Relaxed structures from a DFT study of the fcc Ag(111) / fcc Rh(111) junction

They can include metastable forms and reference structures, such as a clean host or a free molecule. Learned potentials proposed many of the starting structures, and made any amorphous part.

The stack (Ag65Rh80), relaxed in r2SCAN under constraints:
145
Lattice="10.6079 0 0 -5.3039 9.1867 0 0 0 34" pbc="T T F"
Ag 6.12 0.236 6.5
Ag 3.264 0.942 6.5
Ag 0.408 1.649 6.5
Ag 8.16 2.356 6.5
Ag 5.304 3.062 6.5
Ag 2.448 3.769 6.5
Ag -0.408 4.476 6.5
Ag 7.344 5.182 6.5
Ag 4.488 5.889 6.5
Ag 1.632 6.596 6.5
Ag -1.224 7.302 6.5
Ag -4.08 8.009 6.5
Ag 3.672 8.716 6.5
Ag 1.632 0.471 8.839
Ag 9.384 1.178 8.839
Ag 6.528 1.884 8.839
Ag 3.672 2.591 8.839
Ag 0.816 3.298 8.839
Ag -2.04 4.004 8.839
Ag 5.712 4.711 8.839
Ag 2.856 5.418 8.839
Ag 0 6.124 8.839
Ag -2.856 6.831 8.839
Ag 4.896 7.538 8.839
Ag 2.04 8.244 8.839
Ag -0.816 8.951 8.839
Ag 10.571 0.012 11.171
Ag 7.732 0.713 11.164
Ag 4.887 1.429 11.168
Ag 2.022 2.131 11.163
Ag -0.835 2.837 11.155
Ag 6.927 3.557 11.172
Ag 4.07 4.248 11.184
Ag 1.211 4.941 11.171
Ag -1.653 5.665 11.164
Ag 6.097 6.379 11.185
Ag 3.238 7.069 11.184
Ag 0.387 7.771 11.168
Ag -2.479 8.497 11.168
Ag 6.099 0.216 13.489
Ag 3.249 0.987 13.488
Ag 0.373 1.69 13.498
Ag 8.149 2.356 13.497
Ag 5.345 3.084 13.522
Ag 2.439 3.757 13.534
Ag -0.464 4.479 13.499
Ag 7.323 5.234 13.536
Ag 4.455 5.902 13.535
Ag 1.567 6.542 13.523
Ag -1.295 7.322 13.49
Ag -4.159 8.084 13.524
Ag 3.599 8.719 13.535
Ag 6.653 1.725 15.848
Ag -0.86 8.973 15.76
Ag 1.663 0.718 15.85
Ag 9.439 1.17 15.865
Ag 3.869 2.656 15.857
Ag 0.751 3.409 15.867
Ag -2.138 3.948 15.866
Ag 5.746 4.804 15.879
Ag 2.854 5.339 15.878
Ag -0.277 6.093 15.852
Ag -3.052 7.033 15.862
Ag 4.755 7.568 15.88
Ag 1.916 8.033 15.859
Rh 0.482 2.044 18.275
Rh 3.103 2.037 18.342
Rh 5.74 2.093 18.341
Rh 8.422 2.101 18.276
Rh -0.803 4.381 18.273
Rh 1.817 4.371 18.3
Rh 4.434 4.363 18.273
Rh 7.119 4.373 18.301
Rh 5.819 6.645 18.271
Rh -2.107 6.653 18.339
Rh 0.535 6.708 18.336
Rh 3.152 6.704 18.272
Rh -3.471 8.91 18.338
Rh 1.808 9.021 18.342
Rh 4.471 8.967 18.301
Rh -0.832 8.966 18.404
Rh 1.801 1.294 20.5
Rh 4.461 1.316 20.521
Rh 7.121 1.335 20.5
Rh 9.766 1.314 20.479
Rh 0.497 3.596 20.479
Rh 3.14 3.602 20.487
Rh 5.794 3.621 20.487
Rh 8.459 3.615 20.479
Rh -0.807 5.895 20.498
Rh 1.837 5.901 20.486
Rh 4.474 5.903 20.467
Rh 7.133 5.9 20.486
Rh -2.156 8.187 20.519
Rh 0.507 8.207 20.52
Rh 3.148 8.208 20.487
Rh 5.79 8.188 20.486
Rh 0.486 0.541 22.711
Rh 3.141 0.542 22.719
Rh 5.797 0.55 22.719
Rh 8.447 0.549 22.71
Rh -0.833 2.842 22.707
Rh 1.816 2.837 22.71
Rh 4.468 2.845 22.712
Rh 7.123 2.849 22.711
Rh -2.154 5.138 22.709
Rh 0.5 5.134 22.711
Rh 3.146 5.137 22.705
Rh 5.797 5.14 22.704
Rh -3.487 7.43 22.712
Rh -0.828 7.432 22.719
Rh 1.824 7.435 22.712
Rh 4.469 7.434 22.705
Rh 0.493 2.076 24.904
Rh 3.145 2.076 24.904
Rh 5.797 2.076 24.904
Rh 8.449 2.076 24.904
Rh -0.833 4.373 24.904
Rh 1.819 4.373 24.904
Rh 4.471 4.373 24.904
Rh 7.123 4.373 24.904
Rh -2.159 6.669 24.904
Rh 0.493 6.669 24.904
Rh 3.145 6.669 24.904
Rh 5.797 6.669 24.904
Rh -3.485 8.966 24.904
Rh -0.833 8.966 24.904
Rh 1.819 8.966 24.904
Rh 4.471 8.966 24.904
Rh 1.819 1.311 27.114
Rh 4.471 1.311 27.114
Rh 7.123 1.311 27.114
Rh 9.775 1.311 27.114
Rh 0.493 3.607 27.114
Rh 3.145 3.607 27.114
Rh 5.797 3.607 27.114
Rh 8.449 3.607 27.114
Rh -0.833 5.904 27.114
Rh 1.819 5.904 27.114
Rh 4.471 5.904 27.114
Rh 7.123 5.904 27.114
Rh -2.159 8.201 27.114
Rh 0.493 8.201 27.114
Rh 3.145 8.201 27.114
Rh 5.797 8.201 27.114

The stack (Ag65Rh80), relaxed in r2SCAN under constraints:
145
Lattice="10.6079 0 0 -5.3039 9.1867 0 0 0 34" pbc="T T F"
Ag 6.12 0.236 6.5
Ag 3.264 0.942 6.5
Ag 0.408 1.649 6.5
Ag 8.16 2.356 6.5
Ag 5.304 3.062 6.5
Ag 2.448 3.769 6.5
Ag -0.408 4.476 6.5
Ag 7.344 5.182 6.5
Ag 4.488 5.889 6.5
Ag 1.632 6.596 6.5
Ag -1.224 7.302 6.5
Ag -4.08 8.009 6.5
Ag 3.672 8.716 6.5
Ag 1.632 0.471 8.839
Ag 9.384 1.178 8.839
Ag 6.528 1.884 8.839
Ag 3.672 2.591 8.839
Ag 0.816 3.298 8.839
Ag -2.04 4.004 8.839
Ag 5.712 4.711 8.839
Ag 2.856 5.418 8.839
Ag 0 6.124 8.839
Ag -2.856 6.831 8.839
Ag 4.896 7.538 8.839
Ag 2.04 8.244 8.839
Ag -0.816 8.951 8.839
Ag 10.578 0.017 11.173
Ag 7.719 0.715 11.177
Ag 4.873 1.414 11.165
Ag 2.017 2.134 11.166
Ag -0.848 2.839 11.161
Ag 6.912 3.545 11.157
Ag 4.068 4.259 11.167
Ag 1.209 4.955 11.169
Ag -1.653 5.658 11.157
Ag 6.102 6.378 11.167
Ag 3.247 7.08 11.184
Ag 0.389 7.77 11.175
Ag -2.473 8.485 11.163
Ag 6.051 0.204 13.521
Ag 3.207 0.937 13.487
Ag 0.343 1.713 13.495
Ag 8.096 2.386 13.511
Ag 5.284 3.055 13.486
Ag 2.453 3.796 13.5
Ag -0.441 4.499 13.498
Ag 7.309 5.192 13.499
Ag 4.498 5.919 13.528
Ag 1.617 6.588 13.532
Ag -1.289 7.281 13.5
Ag -4.136 8.047 13.511
Ag 3.611 8.758 13.528
Ag 1.466 0.598 15.801
Ag 6.471 1.756 15.849
Ag 3.702 2.523 15.78
Ag 0.879 3.471 15.826
Ag -1.001 8.834 15.834
Ag 9.278 1.311 15.855
Ag -2.037 4.076 15.864
Ag 5.752 4.599 15.859
Ag 2.994 5.46 15.867
Ag -0.037 6.156 15.853
Ag -3.052 6.821 15.86
Ag 4.802 7.676 15.869
Ag 1.971 8.203 15.877
Rh 7.315 0.438 18.273
Rh 9.99 0.375 18.297
Rh 4.674 0.471 18.343
Rh 8.623 2.694 18.287
Rh 5.949 2.758 18.307
Rh -0.659 4.98 18.28
Rh 1.949 4.988 18.307
Rh 4.61 5.023 18.304
Rh 7.303 5.023 18.258
Rh -1.934 7.326 18.294
Rh 0.675 7.329 18.28
Rh 3.316 7.294 18.256
Rh 6.01 7.3 18.3
Rh 2.041 0.406 18.377
Rh 0.664 2.659 18.351
Rh 3.294 2.726 18.386
Rh -0.666 1.932 20.49
Rh 1.997 1.941 20.523
Rh 4.656 1.966 20.51
Rh 7.299 1.954 20.476
Rh -1.982 4.24 20.472
Rh 0.662 4.232 20.492
Rh 3.318 4.26 20.501
Rh 5.98 4.264 20.48
Rh -3.285 6.54 20.477
Rh -0.639 6.531 20.474
Rh 1.999 6.541 20.469
Rh 4.656 6.548 20.473
Rh -4.619 8.827 20.497
Rh -1.951 8.832 20.506
Rh 0.689 8.842 20.48
Rh 3.328 8.832 20.466
Rh 0.67 1.178 22.711
Rh 3.329 1.183 22.715
Rh 5.98 1.186 22.705
Rh 8.625 1.18 22.701
Rh -0.658 3.475 22.705
Rh 1.996 3.48 22.712
Rh 4.651 3.488 22.71
Rh 7.301 3.482 22.702
Rh -1.975 5.773 22.701
Rh 0.673 5.773 22.701
Rh 3.324 5.781 22.702
Rh 5.98 5.78 22.702
Rh -3.297 8.07 22.708
Rh -0.644 8.07 22.706
Rh 2.001 8.072 22.697
Rh 4.652 8.071 22.7
Rh 2 0.418 24.898
Rh 4.652 0.418 24.898
Rh 7.304 0.418 24.898
Rh 9.956 0.418 24.898
Rh 0.674 2.714 24.898
Rh 3.326 2.714 24.898
Rh 5.978 2.714 24.898
Rh 8.63 2.714 24.898
Rh -0.652 5.011 24.898
Rh 2 5.011 24.898
Rh 4.652 5.011 24.898
Rh 7.304 5.011 24.898
Rh -1.978 7.308 24.898
Rh 0.674 7.308 24.898
Rh 3.326 7.308 24.898
Rh 5.978 7.308 24.898
Rh -0.652 1.949 27.108
Rh 2 1.949 27.108
Rh 4.652 1.949 27.108
Rh 7.304 1.949 27.108
Rh -1.978 4.245 27.108
Rh 0.674 4.245 27.108
Rh 3.326 4.245 27.108
Rh 5.978 4.245 27.108
Rh -3.304 6.542 27.108
Rh -0.652 6.542 27.108
Rh 2 6.542 27.108
Rh 4.652 6.542 27.108
Rh -4.63 8.839 27.108
Rh -1.978 8.839 27.108
Rh 0.674 8.839 27.108
Rh 3.326 8.839 27.108

The stack (Ag65Rh80), relaxed in r2SCAN under constraints:
145
Lattice="10.6079 0 0 -5.3039 9.1867 0 0 0 34" pbc="T T F"
Ag 6.12 0.236 6.5
Ag 3.264 0.942 6.5
Ag 0.408 1.649 6.5
Ag 8.16 2.356 6.5
Ag 5.304 3.062 6.5
Ag 2.448 3.769 6.5
Ag -0.408 4.476 6.5
Ag 7.344 5.182 6.5
Ag 4.488 5.889 6.5
Ag 1.632 6.596 6.5
Ag -1.224 7.302 6.5
Ag -4.08 8.009 6.5
Ag 3.672 8.716 6.5
Ag 1.632 0.471 8.839
Ag 9.384 1.178 8.839
Ag 6.528 1.884 8.839
Ag 3.672 2.591 8.839
Ag 0.816 3.298 8.839
Ag -2.04 4.004 8.839
Ag 5.712 4.711 8.839
Ag 2.856 5.418 8.839
Ag 0 6.124 8.839
Ag -2.856 6.831 8.839
Ag 4.896 7.538 8.839
Ag 2.04 8.244 8.839
Ag -0.816 8.951 8.839
Ag 10.586 0.017 11.167
Ag 7.734 0.725 11.169
Ag 4.877 1.413 11.165
Ag 2.024 2.131 11.159
Ag -0.833 2.857 11.17
Ag 6.928 3.544 11.177
Ag 4.083 4.244 11.17
Ag 1.217 4.961 11.165
Ag -1.65 5.671 11.18
Ag 6.103 6.366 11.18
Ag 3.259 7.075 11.17
Ag 0.386 7.778 11.17
Ag -2.479 8.48 11.172
Ag 6.093 0.227 13.505
Ag 3.212 0.935 13.495
Ag 0.369 1.698 13.492
Ag 8.169 2.373 13.537
Ag 5.318 3.016 13.521
Ag 2.456 3.785 13.488
Ag -0.402 4.558 13.529
Ag 7.322 5.193 13.539
Ag 4.457 5.872 13.538
Ag 1.631 6.627 13.504
Ag -1.275 7.348 13.544
Ag -4.177 8.02 13.531
Ag 3.628 8.744 13.508
Ag 2.005 2.158 15.771
Ag 10.432 0.207 15.869
Ag 7.633 0.721 15.882
Ag 4.791 1.193 15.858
Ag -0.776 3.057 15.868
Ag 7.003 3.506 15.881
Ag 4.219 4.092 15.857
Ag 1.445 5.025 15.857
Ag -1.672 5.758 15.887
Ag 6.062 6.302 15.884
Ag 3.338 7.156 15.881
Ag 0.43 7.694 15.878
Ag -2.696 8.462 15.871
Rh -0.545 2.056 18.346
Rh 7.394 2.114 18.31
Rh -1.899 4.376 18.286
Rh 0.726 4.366 18.35
Rh 6.037 4.436 18.29
Rh -3.186 6.713 18.281
Rh -0.562 6.699 18.309
Rh 2.052 6.694 18.285
Rh 4.731 6.706 18.311
Rh -4.49 8.985 18.338
Rh -1.844 9.036 18.347
Rh 0.771 9.035 18.282
Rh 3.434 8.98 18.277
Rh 2.096 2.107 18.414
Rh 4.734 2.165 18.352
Rh 3.359 4.424 18.362
Rh 0.768 1.33 20.528
Rh 8.714 1.333 20.495
Rh 3.432 1.35 20.531
Rh 6.072 1.353 20.497
Rh -0.58 3.625 20.509
Rh 2.079 3.645 20.533
Rh 7.385 3.646 20.49
Rh 4.74 3.666 20.513
Rh -1.884 5.928 20.488
Rh 0.758 5.932 20.498
Rh 6.077 5.949 20.49
Rh 3.411 5.952 20.501
Rh -3.189 8.227 20.505
Rh -0.544 8.231 20.497
Rh 2.092 8.235 20.478
Rh 4.75 8.232 20.494
Rh 2.095 0.576 22.729
Rh 4.747 0.579 22.724
Rh 7.392 0.579 22.716
Rh 10.044 0.575 22.722
Rh 0.759 2.873 22.73
Rh 3.416 2.88 22.731
Rh 6.066 2.881 22.721
Rh 8.713 2.873 22.722
Rh -0.566 5.169 22.721
Rh 2.086 5.176 22.724
Rh 4.741 5.181 22.723
Rh 7.393 5.173 22.718
Rh -1.883 7.465 22.721
Rh 0.765 7.468 22.717
Rh 3.416 7.472 22.716
Rh 6.072 7.47 22.72
Rh -0.563 2.111 24.916
Rh 2.089 2.111 24.916
Rh 4.741 2.111 24.916
Rh 7.393 2.111 24.916
Rh -1.889 4.408 24.916
Rh 0.763 4.408 24.916
Rh 3.415 4.408 24.916
Rh 6.067 4.408 24.916
Rh -3.215 6.704 24.916
Rh -0.563 6.704 24.916
Rh 2.089 6.704 24.916
Rh 4.741 6.704 24.916
Rh -4.541 9.001 24.916
Rh -1.889 9.001 24.916
Rh 0.763 9.001 24.916
Rh 3.415 9.001 24.916
Rh 0.763 1.345 27.126
Rh 3.415 1.345 27.126
Rh 6.067 1.345 27.126
Rh 8.719 1.345 27.126
Rh -0.563 3.642 27.126
Rh 2.089 3.642 27.126
Rh 4.741 3.642 27.126
Rh 7.393 3.642 27.126
Rh -1.889 5.939 27.126
Rh 0.763 5.939 27.126
Rh 3.415 5.939 27.126
Rh 6.067 5.939 27.126
Rh -3.215 8.235 27.126
Rh -0.563 8.235 27.126
Rh 2.089 8.235 27.126
Rh 4.741 8.235 27.126

The stack (Ag64Rh80), relaxed in r2SCAN under constraints:
144
Lattice="10.6079 0 0 -5.3039 9.1867 0 0 0 34" pbc="T T F"
Ag 6.12 0.236 6.5
Ag 3.264 0.942 6.5
Ag 0.408 1.649 6.5
Ag 8.16 2.356 6.5
Ag 5.304 3.062 6.5
Ag 2.448 3.769 6.5
Ag -0.408 4.476 6.5
Ag 7.344 5.182 6.5
Ag 4.488 5.889 6.5
Ag 1.632 6.596 6.5
Ag -1.224 7.302 6.5
Ag -4.08 8.009 6.5
Ag 3.672 8.716 6.5
Ag 1.632 0.471 8.839
Ag 9.384 1.178 8.839
Ag 6.528 1.884 8.839
Ag 3.672 2.591 8.839
Ag 0.816 3.298 8.839
Ag -2.04 4.004 8.839
Ag 5.712 4.711 8.839
Ag 2.856 5.418 8.839
Ag 0 6.124 8.839
Ag -2.856 6.831 8.839
Ag 4.896 7.538 8.839
Ag 2.04 8.244 8.839
Ag -0.816 8.951 8.839
Ag 10.595 0.005 11.152
Ag 7.756 0.736 11.168
Ag 4.897 1.412 11.177
Ag 2.04 2.097 11.168
Ag -0.826 2.845 11.163
Ag 6.921 3.554 11.178
Ag 4.054 4.235 11.178
Ag 1.203 4.94 11.178
Ag -1.654 5.669 11.178
Ag 6.076 6.367 11.169
Ag 3.238 7.067 11.162
Ag 0.408 7.779 11.177
Ag -2.452 8.476 11.163
Ag 6.2 0.241 13.511
Ag 3.286 0.895 13.528
Ag 0.355 1.647 13.485
Ag 8.164 2.427 13.53
Ag 5.282 3.064 13.51
Ag 2.376 3.686 13.511
Ag -0.467 4.53 13.526
Ag 7.271 5.274 13.514
Ag 4.397 5.878 13.53
Ag 1.587 6.545 13.525
Ag -1.185 7.316 13.525
Ag -4.091 8.044 13.485
Ag 3.673 8.695 13.483
Ag 1.567 0.589 15.839
Ag 9.29 1.083 15.838
Ag 6.583 1.97 15.843
Ag 3.686 2.489 15.842
Ag 0.491 3.272 15.831
Ag -2.213 4.26 15.834
Ag 5.581 4.727 15.843
Ag 2.693 5.163 15.831
Ag -2.751 7.112 15.832
Ag 5 7.514 15.839
Ag 2.201 8.002 15.829
Ag -0.544 8.965 15.832
Rh 0.024 1.53 18.229
Rh 5.26 1.512 18.232
Rh 6.645 3.792 18.23
Rh 3.979 3.853 18.233
Rh -0.008 6.114 18.237
Rh -3.995 8.379 18.23
Rh 3.945 8.437 18.232
Rh 2.642 1.52 18.26
Rh 7.947 1.519 18.259
Rh -1.279 3.796 18.286
Rh 1.366 3.856 18.282
Rh -2.65 6.054 18.283
Rh 5.296 6.118 18.261
Rh 2.634 6.174 18.291
Rh -1.379 8.372 18.289
Rh 1.26 8.432 18.287
Rh 1.319 2.293 20.437
Rh 3.962 2.299 20.433
Rh 6.608 2.279 20.433
Rh 9.274 2.274 20.44
Rh 0 4.585 20.441
Rh 2.657 4.601 20.448
Rh 5.303 4.581 20.434
Rh 7.949 4.559 20.447
Rh -1.344 6.867 20.442
Rh 1.304 6.891 20.443
Rh 3.974 6.893 20.441
Rh 6.619 6.872 20.438
Rh -2.68 9.178 20.441
Rh -0.038 9.184 20.448
Rh 2.63 9.18 20.439
Rh 5.291 9.178 20.421
Rh 1.313 0.757 22.657
Rh 3.96 0.759 22.66
Rh 6.613 0.755 22.659
Rh 9.27 0.753 22.657
Rh 7.945 3.046 22.66
Rh -0.009 3.054 22.653
Rh 2.642 3.057 22.659
Rh 5.293 3.053 22.659
Rh -1.335 5.345 22.66
Rh 6.622 5.345 22.659
Rh 1.317 5.353 22.66
Rh 3.972 5.353 22.66
Rh -2.663 7.643 22.654
Rh -0.016 7.646 22.66
Rh 2.638 7.648 22.653
Rh 5.295 7.647 22.657
Rh -0.012 1.521 24.852
Rh 2.64 1.521 24.852
Rh 5.292 1.521 24.852
Rh 7.944 1.521 24.852
Rh -1.338 3.818 24.852
Rh 1.314 3.818 24.852
Rh 3.966 3.818 24.852
Rh 6.618 3.818 24.852
Rh -2.664 6.114 24.852
Rh -0.012 6.114 24.852
Rh 2.64 6.114 24.852
Rh 5.292 6.114 24.852
Rh -3.99 8.411 24.852
Rh -1.338 8.411 24.852
Rh 1.314 8.411 24.852
Rh 3.966 8.411 24.852
Rh 1.314 2.287 27.063
Rh 3.966 2.287 27.063
Rh 6.618 2.287 27.063
Rh 9.27 2.287 27.063
Rh -0.012 4.583 27.063
Rh 2.64 4.583 27.063
Rh 5.292 4.583 27.063
Rh 7.944 4.583 27.063
Rh -1.338 6.88 27.063
Rh 1.314 6.88 27.063
Rh 3.966 6.88 27.063
Rh 6.618 6.88 27.063
Rh -2.664 9.177 27.063
Rh -0.012 9.177 27.063
Rh 2.64 9.177 27.063
Rh 5.292 9.177 27.063

The stack (Ag64Rh80), relaxed in r2SCAN under constraints:
144
Lattice="10.6079 0 0 -5.3039 9.1867 0 0 0 34" pbc="T T F"
Ag 6.12 0.236 6.5
Ag 3.264 0.942 6.5
Ag 0.408 1.649 6.5
Ag 8.16 2.356 6.5
Ag 5.304 3.062 6.5
Ag 2.448 3.769 6.5
Ag -0.408 4.476 6.5
Ag 7.344 5.182 6.5
Ag 4.488 5.889 6.5
Ag 1.632 6.596 6.5
Ag -1.224 7.302 6.5
Ag -4.08 8.009 6.5
Ag 3.672 8.716 6.5
Ag 1.632 0.471 8.839
Ag 9.384 1.178 8.839
Ag 6.528 1.884 8.839
Ag 3.672 2.591 8.839
Ag 0.816 3.298 8.839
Ag -2.04 4.004 8.839
Ag 5.712 4.711 8.839
Ag 2.856 5.418 8.839
Ag 0 6.124 8.839
Ag -2.856 6.831 8.839
Ag 4.896 7.538 8.839
Ag 2.04 8.244 8.839
Ag -0.816 8.951 8.839
Ag 7.73 0.724 11.173
Ag 4.871 1.412 11.191
Ag 2.014 2.112 11.181
Ag -0.833 2.839 11.18
Ag 6.908 3.54 11.166
Ag 4.05 4.236 11.16
Ag 1.213 4.958 11.162
Ag -1.636 5.664 11.167
Ag 6.103 6.354 11.158
Ag 3.251 7.071 11.151
Ag 0.409 7.796 11.187
Ag -2.465 8.471 11.18
Ag 5.296 9.182 11.157
Ag 3.207 0.906 13.529
Ag 0.321 1.586 13.517
Ag 8.104 2.391 13.51
Ag 5.222 3.106 13.508
Ag 2.387 3.746 13.507
Ag -0.383 4.51 13.509
Ag 7.339 5.202 13.488
Ag 4.443 5.89 13.492
Ag 1.663 6.627 13.521
Ag -1.18 7.326 13.516
Ag -4.128 7.953 13.523
Ag 3.621 8.712 13.469
Ag 6.134 0.272 13.587
Ag 1.493 0.299 15.847
Ag 8.936 1.037 15.836
Ag 3.511 2.505 15.848
Ag 0.737 3.094 15.808
Ag -1.97 4.079 15.771
Ag 5.753 4.93 15.846
Ag -2.685 6.855 15.843
Ag 4.649 7.563 15.842
Ag 6.313 2.117 15.852
Ag 2.877 5.311 15.854
Ag 0.202 6.226 15.853
Ag -0.785 8.999 15.866
Rh 4.445 1.428 18.24
Rh 4.411 6.027 18.223
Rh -2.227 8.341 18.228
Rh 0.457 8.314 18.25
Rh 3.103 8.337 18.217
Rh 7.111 1.405 18.301
Rh -0.844 1.468 18.324
Rh 1.779 1.494 18.262
Rh 5.744 3.696 18.282
Rh 0.411 3.781 18.341
Rh 3.078 3.759 18.273
Rh -0.943 6.027 18.279
Rh 7.042 6.005 18.277
Rh 1.744 6.053 18.276
Rh 5.758 8.348 18.261
Rh 8.379 3.711 18.366
Rh 3.101 0.679 20.434
Rh 5.751 0.668 20.448
Rh -3.535 7.564 20.439
Rh -0.888 7.574 20.435
Rh 1.779 7.574 20.445
Rh 4.427 7.563 20.432
Rh 0.463 0.675 20.459
Rh 8.418 0.666 20.463
Rh -0.881 2.976 20.493
Rh 1.769 2.988 20.466
Rh 4.412 2.967 20.451
Rh 7.059 2.958 20.483
Rh -2.224 5.269 20.475
Rh 0.436 5.294 20.472
Rh 3.095 5.278 20.452
Rh 5.733 5.261 20.451
Rh 0.445 2.209 22.681
Rh 3.092 2.209 22.673
Rh 5.741 2.203 22.677
Rh 8.398 2.204 22.682
Rh -0.887 4.51 22.684
Rh 1.766 4.512 22.679
Rh 4.415 4.505 22.676
Rh 7.066 4.503 22.683
Rh -2.212 6.805 22.668
Rh 0.442 6.81 22.675
Rh 3.095 6.805 22.672
Rh 5.743 6.801 22.666
Rh -3.533 9.097 22.67
Rh -0.885 9.099 22.668
Rh 1.771 9.096 22.673
Rh 4.426 9.095 22.676
Rh 1.767 1.444 24.869
Rh 4.419 1.444 24.869
Rh 7.071 1.444 24.869
Rh 9.723 1.444 24.869
Rh 0.441 3.741 24.869
Rh 3.093 3.741 24.869
Rh 5.745 3.741 24.869
Rh 8.397 3.741 24.869
Rh -0.885 6.037 24.869
Rh 1.767 6.037 24.869
Rh 4.419 6.037 24.869
Rh 7.071 6.037 24.869
Rh -2.211 8.334 24.869
Rh 0.441 8.334 24.869
Rh 3.093 8.334 24.869
Rh 5.745 8.334 24.869
Rh 0.441 0.679 27.08
Rh 3.093 0.679 27.08
Rh 5.745 0.679 27.08
Rh 8.397 0.679 27.08
Rh -0.885 2.975 27.08
Rh 1.767 2.975 27.08
Rh 4.419 2.975 27.08
Rh 7.071 2.975 27.08
Rh -2.211 5.272 27.08
Rh 0.441 5.272 27.08
Rh 3.093 5.272 27.08
Rh 5.745 5.272 27.08
Rh -3.537 7.569 27.08
Rh -0.885 7.569 27.08
Rh 1.767 7.569 27.08
Rh 4.419 7.569 27.08

The stack (Ag66Rh80), relaxed in r2SCAN under constraints:
146
Lattice="10.6079 0 0 -5.3039 9.1867 0 0 0 34" pbc="T T F"
Ag 6.12 0.236 6.5
Ag 3.264 0.942 6.5
Ag 0.408 1.649 6.5
Ag 8.16 2.356 6.5
Ag 5.304 3.062 6.5
Ag 2.448 3.769 6.5
Ag -0.408 4.476 6.5
Ag 7.344 5.182 6.5
Ag 4.488 5.889 6.5
Ag 1.632 6.596 6.5
Ag -1.224 7.302 6.5
Ag -4.08 8.009 6.5
Ag 3.672 8.716 6.5
Ag 1.632 0.471 8.839
Ag 9.384 1.178 8.839
Ag 6.528 1.884 8.839
Ag 3.672 2.591 8.839
Ag 0.816 3.298 8.839
Ag -2.04 4.004 8.839
Ag 5.712 4.711 8.839
Ag 2.856 5.418 8.839
Ag 0 6.124 8.839
Ag -2.856 6.831 8.839
Ag 4.896 7.538 8.839
Ag 2.04 8.244 8.839
Ag -0.816 8.951 8.839
Ag 7.723 0.721 11.146
Ag 6.916 3.541 11.137
Ag -1.647 5.657 11.138
Ag 6.106 6.372 11.138
Ag 3.261 7.081 11.146
Ag 0.391 7.766 11.145
Ag -0.012 0.044 11.183
Ag 4.848 1.408 11.181
Ag -0.8 2.825 11.189
Ag 4.039 4.225 11.185
Ag 1.235 4.932 11.186
Ag -2.473 8.523 11.185
Ag 2.023 2.13 11.307
Ag 6.075 0.195 13.465
Ag 8.138 2.397 13.456
Ag 5.323 3.036 13.47
Ag -0.433 4.549 13.474
Ag 7.315 5.192 13.463
Ag 4.486 5.877 13.455
Ag 1.656 6.618 13.464
Ag -1.286 7.304 13.455
Ag -4.163 7.996 13.471
Ag 3.611 8.766 13.465
Ag 3.267 0.94 13.732
Ag 0.354 1.641 13.737
Ag 2.412 3.815 13.742
Ag 8.724 1.339 15.947
Ag 5.907 1.42 15.943
Ag 7.331 3.648 15.912
Ag 0.694 5.847 15.945
Ag 3.291 5.907 15.95
Ag -1.948 5.963 15.911
Ag 5.989 5.957 15.912
Ag -0.645 8.326 15.948
Ag 2.021 8.253 15.881
Ag 4.768 8.303 15.943
Ag 2.025 2.123 16.018
Ag -0.391 3.463 15.979
Ag 4.388 3.555 15.979
Ag -3.232 8.549 15.978
Rh 7.326 0.597 18.338
Rh 5.992 2.897 18.348
Rh 8.662 2.89 18.349
Rh -0.623 5.177 18.347
Rh 4.673 5.186 18.35
Rh 7.33 5.19 18.343
Rh -1.952 7.493 18.349
Rh 0.701 7.483 18.338
Rh 3.354 7.49 18.339
Rh 6.013 7.495 18.347
Rh 2.027 0.612 18.407
Rh 4.665 0.605 18.364
Rh 9.996 0.604 18.362
Rh 0.714 2.885 18.407
Rh 3.339 2.885 18.407
Rh 2.026 5.174 18.364
Rh 7.332 2.126 20.533
Rh -1.951 4.423 20.537
Rh 6.008 4.425 20.537
Rh -3.273 6.718 20.537
Rh -0.622 6.719 20.533
Rh 2.03 6.721 20.532
Rh 4.682 6.722 20.533
Rh 0.703 9.015 20.532
Rh 3.354 9.018 20.531
Rh -0.627 2.126 20.553
Rh 2.029 2.127 20.581
Rh 4.686 2.127 20.554
Rh 0.701 4.428 20.554
Rh 3.357 4.428 20.553
Rh -4.603 9.013 20.554
Rh -1.946 9.013 20.553
Rh 2.028 8.252 22.749
Rh 0.699 1.36 22.772
Rh 3.356 1.36 22.772
Rh 6.007 1.361 22.762
Rh 8.656 1.362 22.761
Rh -0.626 3.659 22.765
Rh 2.027 3.661 22.772
Rh 4.68 3.659 22.765
Rh 7.331 3.659 22.76
Rh -1.951 5.955 22.761
Rh 0.701 5.956 22.761
Rh 3.354 5.956 22.762
Rh 6.006 5.955 22.76
Rh -3.276 8.25 22.765
Rh -0.624 8.25 22.762
Rh 4.679 8.251 22.761
Rh 2.027 0.596 24.956
Rh 4.679 0.596 24.956
Rh 7.331 0.596 24.956
Rh 9.983 0.596 24.956
Rh 0.701 2.893 24.956
Rh 3.353 2.893 24.956
Rh 6.005 2.893 24.956
Rh 8.657 2.893 24.956
Rh -0.625 5.19 24.956
Rh 2.027 5.19 24.956
Rh 4.679 5.19 24.956
Rh 7.331 5.19 24.956
Rh -1.951 7.486 24.956
Rh 0.701 7.486 24.956
Rh 3.353 7.486 24.956
Rh 6.005 7.486 24.956
Rh -0.625 2.127 27.167
Rh 2.027 2.127 27.167
Rh 4.679 2.127 27.167
Rh 7.331 2.127 27.167
Rh -1.951 4.424 27.167
Rh 0.701 4.424 27.167
Rh 3.353 4.424 27.167
Rh 6.005 4.424 27.167
Rh -3.277 6.721 27.167
Rh -0.625 6.721 27.167
Rh 2.027 6.721 27.167
Rh 4.679 6.721 27.167
Rh -4.603 9.017 27.167
Rh -1.951 9.017 27.167
Rh 0.701 9.017 27.167
Rh 3.353 9.017 27.167
